Relaxed structures from a DFT study of S on C's site at the intrinsic stacking fault on (111) in SiC (F-43m)

They can include metastable forms, forms that only their symmetry keeps from distorting, and reference structures, such as a clean host or a free molecule. Many lattices were held, and may come from another functional. Learned potentials proposed many of the starting structures, and made any amorphous part.

A periodic cell with the fault and a point defect at one site (131 C, 1 S and 132 Si atoms), relaxed in r2SCAN:
264
Lattice="9.2362 -5.3325 0 0 10.6651 0 0 0 27.6685" pbc="T T T"
C 7.679 -2.642 1.876
C 3.112 0 1.876
C 6.158 -0.003 1.874
C 7.682 2.633 1.875
C 1.558 2.691 1.876
C 4.611 2.66 1.878
C 0 5.338 1.878
C 3.078 5.33 1.874
C 6.123 5.333 1.875
S 9.235 5.329 1.88
C 1.553 7.967 1.876
C 4.625 7.992 1.878
Si 6.154 -3.553 2.52
Si 4.651 -0.902 2.52
Si 7.691 -0.861 2.516
Si 3.088 1.78 2.52
Si 6.13 1.754 2.516
Si 4.586 4.429 2.516
Si 1.546 4.475 2.52
Si 0.003 7.103 2.52
Si 3.102 7.087 2.516
Si 0 2.058 2.611
Si 7.45 4.298 2.613
Si 1.785 9.632 2.611
C 6.16 -3.556 4.399
C 1.556 -0.897 4.43
C 4.626 -0.892 4.401
C 7.699 -0.884 4.401
C 0.003 1.793 4.43
C 3.082 1.777 4.399
C 6.156 1.773 4.401
C 1.543 4.449 4.401
C 4.615 4.441 4.401
C 7.685 4.435 4.429
C 0.002 7.109 4.399
C 3.086 7.106 4.401
Si 7.688 -4.439 5.038
Si 6.163 -1.775 5.034
Si 1.555 0.896 5.043
Si 4.621 0.882 5.034
Si 7.697 0.891 5.038
Si 3.076 3.558 5.034
Si 1.546 6.222 5.034
Si 4.621 6.217 5.037
Si 0.001 8.874 5.039
Si 3.11 -1.792 5.056
Si 6.137 3.541 5.056
Si 0.005 3.586 5.056
C 7.701 -4.442 6.915
C 3.088 -1.78 6.927
C 6.164 -1.777 6.916
C 1.544 0.89 6.916
C 4.621 0.889 6.915
C 7.701 0.891 6.916
C 0.004 3.562 6.926
C 3.082 3.555 6.916
C 6.157 3.553 6.926
C 1.544 6.224 6.916
C 4.624 6.221 6.916
C 0.005 8.888 6.915
Si 4.628 -2.669 7.548
Si 7.701 -2.664 7.549
Si 0.006 0.002 7.542
Si 3.084 0.001 7.546
Si 6.163 0.002 7.543
Si 1.545 2.668 7.546
Si 7.7 2.665 7.546
Si 0.004 5.34 7.549
Si 3.084 5.334 7.543
Si 6.159 5.334 7.546
Si 1.545 7.998 7.549
Si 4.617 2.664 7.551
C 4.624 -2.666 9.43
C 7.702 -2.665 9.429
C 0.004 0.001 9.426
C 3.083 0.001 9.429
C 6.162 0.001 9.427
C 1.544 2.668 9.429
C 4.621 2.667 9.43
C 7.702 2.668 9.428
C 0.005 5.336 9.43
C 3.083 5.334 9.427
C 6.163 5.334 9.428
C 1.544 8.001 9.429
Si 6.163 -3.554 10.055
Si 1.543 -0.888 10.053
Si 4.623 -0.887 10.055
Si 7.701 -0.887 10.053
Si 0.004 1.779 10.053
Si 3.083 1.779 10.055
Si 6.161 1.779 10.053
Si 1.544 4.446 10.055
Si 4.622 4.445 10.053
Si 7.702 4.445 10.054
Si 0.005 7.113 10.056
Si 3.083 7.111 10.053
C 6.161 -3.554 11.939
C 1.543 -0.887 11.938
C 4.622 -0.887 11.938
C 7.7 -0.888 11.938
C 0.004 1.778 11.938
C 3.082 1.778 11.939
C 6.161 1.779 11.938
C 1.543 4.445 11.938
C 4.621 4.445 11.938
C 7.7 4.445 11.938
C 0.003 7.112 11.939
C 3.082 7.111 11.938
Si 7.7 -4.443 12.568
Si 3.082 -1.776 12.567
Si 6.161 -1.776 12.568
Si 1.543 0.89 12.568
Si 4.621 0.89 12.568
Si 7.7 0.89 12.568
Si 0.003 3.556 12.568
Si 3.082 3.556 12.568
Si 6.161 3.556 12.567
Si 1.543 6.222 12.568
Si 4.621 6.222 12.568
Si 0.003 8.889 12.568
C 7.699 -4.444 14.457
C 3.081 -1.777 14.457
C 6.159 -1.777 14.457
C 1.541 0.889 14.458
C 4.62 0.889 14.457
C 7.699 0.889 14.457
C 0.002 3.555 14.457
C 3.081 3.555 14.457
C 6.159 3.555 14.457
C 1.541 6.221 14.457
C 4.62 6.222 14.457
C 0.002 8.888 14.458
Si 6.159 -3.555 15.086
Si 1.541 -0.889 15.086
Si 4.62 -0.889 15.086
Si 7.699 -0.889 15.086
Si 0.001 1.777 15.086
Si 3.08 1.778 15.086
Si 6.159 1.778 15.086
Si 1.541 4.444 15.086
Si 4.62 4.444 15.086
Si 7.698 4.444 15.086
Si 0.002 7.11 15.086
Si 3.08 7.11 15.086
C 4.618 -0.89 16.976
C 7.697 -0.891 16.976
C 0 1.776 16.976
C 3.079 1.776 16.976
C 6.158 1.776 16.976
C 1.539 4.442 16.976
C 4.618 4.442 16.976
C 7.697 4.442 16.976
C 0 7.108 16.976
C 3.079 7.109 16.976
C 6.157 7.109 16.976
C 1.539 9.775 16.976
Si 6.157 -1.779 17.601
Si 1.539 0.887 17.6
Si 4.618 0.887 17.601
Si 7.697 0.887 17.601
Si 0 3.553 17.6
Si 3.079 3.554 17.601
Si 6.158 3.554 17.6
Si 1.539 6.219 17.6
Si 4.618 6.22 17.601
Si 7.697 6.22 17.6
Si 0 8.886 17.6
Si 3.078 8.886 17.6
C 6.155 -1.78 19.485
C 9.234 -1.781 19.485
C 1.538 0.886 19.485
C 4.617 0.886 19.486
C 7.695 0.885 19.485
C 3.077 3.552 19.485
C 6.156 3.552 19.485
C 9.234 3.551 19.485
C 1.538 6.217 19.485
C 4.616 6.218 19.485
C 7.695 6.218 19.485
C 3.076 8.885 19.484
Si 7.694 -2.669 20.11
Si 3.077 -0.003 20.11
Si 6.156 -0.003 20.112
Si 9.234 -0.005 20.11
Si 1.538 2.663 20.11
Si 4.618 2.664 20.11
Si 7.695 2.662 20.11
Si 3.077 5.329 20.112
Si 6.154 5.329 20.11
Si 9.235 5.329 20.109
Si 1.537 7.995 20.11
Si 4.615 7.996 20.11
C 7.692 -2.671 21.996
C 3.077 -0.004 21.996
C 6.155 -0.005 21.999
C 9.233 -0.008 21.996
C 1.538 2.662 21.996
C 4.618 2.663 21.996
C 7.694 2.66 21.996
C 3.076 5.328 21.999
C 6.153 5.329 21.996
C 9.233 5.328 21.996
C 1.536 7.993 21.996
C 4.612 7.996 21.996
Si 9.232 -3.557 22.615
Si 4.615 -0.893 22.623
Si 7.693 -0.895 22.623
Si 3.081 1.776 22.615
Si 6.154 1.773 22.623
Si 9.234 1.768 22.615
Si 1.537 4.439 22.623
Si 4.615 4.439 22.623
Si 7.692 4.438 22.616
Si 3.074 7.105 22.623
Si 6.151 7.109 22.615
Si 1.538 9.77 22.615
C 9.233 -3.557 24.505
C 4.614 -0.892 24.512
C 7.693 -0.895 24.512
C 3.085 1.779 24.502
C 6.155 1.773 24.512
C 9.233 1.762 24.502
C 1.537 4.438 24.512
C 4.615 4.44 24.512
C 7.691 4.438 24.505
C 3.074 7.106 24.512
C 6.145 7.111 24.502
C 1.539 9.77 24.505
Si 6.152 -1.779 25.136
Si 9.235 -1.778 25.134
Si 1.551 0.893 25.102
Si 4.618 0.883 25.136
Si 7.692 0.882 25.137
Si 6.153 3.55 25.134
Si 9.232 3.534 25.1
Si 3.076 3.554 25.136
Si 1.538 6.213 25.136
Si 4.612 6.217 25.137
Si 7.678 6.224 25.1
Si 3.08 8.882 25.134
C 6.155 -1.782 27.028
C 9.234 -1.777 27.028
C 1.557 0.896 27.002
C 4.616 0.884 27.028
C 7.694 0.884 27.027
C 6.152 3.549 27.028
C 9.233 3.527 27.002
C 3.076 3.552 27.028
C 1.537 6.217 27.028
C 4.615 6.217 27.027
C 7.674 6.228 27.002
C 3.08 8.882 27.028
Si 9.235 5.329 27.36
Si 7.696 -2.655 27.65
Si 3.088 -0.011 27.647
Si 1.537 2.675 27.647
Si 7.681 2.652 27.646
Si 6.14 5.322 27.646
Si 1.551 7.988 27.65
Si 6.157 -0.003 27.652
Si 9.232 0.004 27.656
Si 4.61 2.659 27.659
Si 3.078 5.33 27.652
Si 4.622 7.989 27.656
